Relaxed structures from a DFT study of a stack of WS2, MoS2 and WS2 (bottom to top) in AbA CaC AcA stacking; sites lettered from the bottom, anions in capitals, strained to a common lattice

They can include metastable forms, forms that only their symmetry keeps from distorting, and reference structures, such as a clean host or a free molecule. Many lattices were held, and may come from another functional.

A free-standing sheet (1 Mo, 6 S and 2 W atoms), relaxed in r2SCAN+rVV10:
9
Lattice="2.7476 -1.5863 0 2.7476 1.5863 0 0 0 30" pbc="T T F"
S 0 0 7.19
W 1.832 0 8.755
S 0 0 10.32
S 3.663 0 13.438
Mo 0 0 14.996
S 3.663 0 16.554
S 0 0 19.683
W 3.663 0 21.249
S 0 0 22.814

A free-standing sheet (1 Mo, 6 S and 2 W atoms), relaxed in rev-vdW-DF2:
9
Lattice="2.7435 -1.584 0 2.7435 1.584 0 0 0 30" pbc="T T F"
S 0 0 7.23
W 1.829 0 8.809
S 0 0 10.389
S 3.658 0 13.425
Mo 0 0 14.995
S 3.658 0 16.566
S 0 0 19.615
W 3.658 0 21.196
S 0 0 22.775

A free-standing sheet (1 Mo, 6 S and 2 W atoms), relaxed in optB86b-vdW:
9
Lattice="2.7419 -1.583 0 2.7419 1.583 0 0 0 30" pbc="T T F"
S 0 0 7.208
W 1.828 0 8.789
S 0 0 10.369
S 3.656 0 13.425
Mo 0 0 14.996
S 3.656 0 16.567
S 0 0 19.635
W 3.656 0 21.216
S 0 0 22.796

A free-standing sheet (1 Mo, 6 S and 2 W atoms), relaxed in LDA:
9
Lattice="2.7085 -1.5637 0 2.7085 1.5637 0 0 0 30" pbc="T T F"
S 0 0 7.385
W 1.806 0 8.952
S 0 0 10.519
S 3.611 0 13.438
Mo 0 0 14.994
S 3.611 0 16.55
S 0 0 19.486
W 3.611 0 21.055
S 0 0 22.62
